Relaxed structures from a DFT study of the gas-phase protolysis BBr3 + CH3OH → BBr2OCH3 + HBr

They can include metastable forms and fragments. Learned potentials proposed many of the starting structures.

A free molecule (1 B, 2 Br, 1 C, 3 H and 1 O atoms, singlet), relaxed in ωB97X-D3(BJ):
8
pbc="F F F"
C -0.859 0.032 0.794
H -1.423 0.799 0.243
H -0.229 0.52 1.552
H -1.554 -0.666 1.279
O -0.054 -0.736 -0.104
B 0.903 -0.218 -0.872
Br 1.884 -1.389 -2.023
Br 1.331 1.657 -0.869

A free molecule (1 Br and 1 H atoms, singlet), relaxed in ωB97X-D3(BJ):
2
pbc="F F F"
Br -0.529 -0.468 0.071
H 0.529 0.468 -0.071

The reactants' complex (1 B, 3 Br, 1 C, 4 H and 1 O atoms, singlet), relaxed in ωB97X-D3(BJ):
10
pbc="F F F"
Br -0.23 0.88 2.188
B 0.803 -0.296 0.968
Br 1.056 -2.115 1.702
Br 2.437 0.547 0.269
C -0.706 0.516 -1.059
H 0.127 1.182 -1.309
H -1.149 0.086 -1.966
H -1.447 1.037 -0.439
O -0.118 -0.582 -0.303
H -0.772 -1.255 -0.052
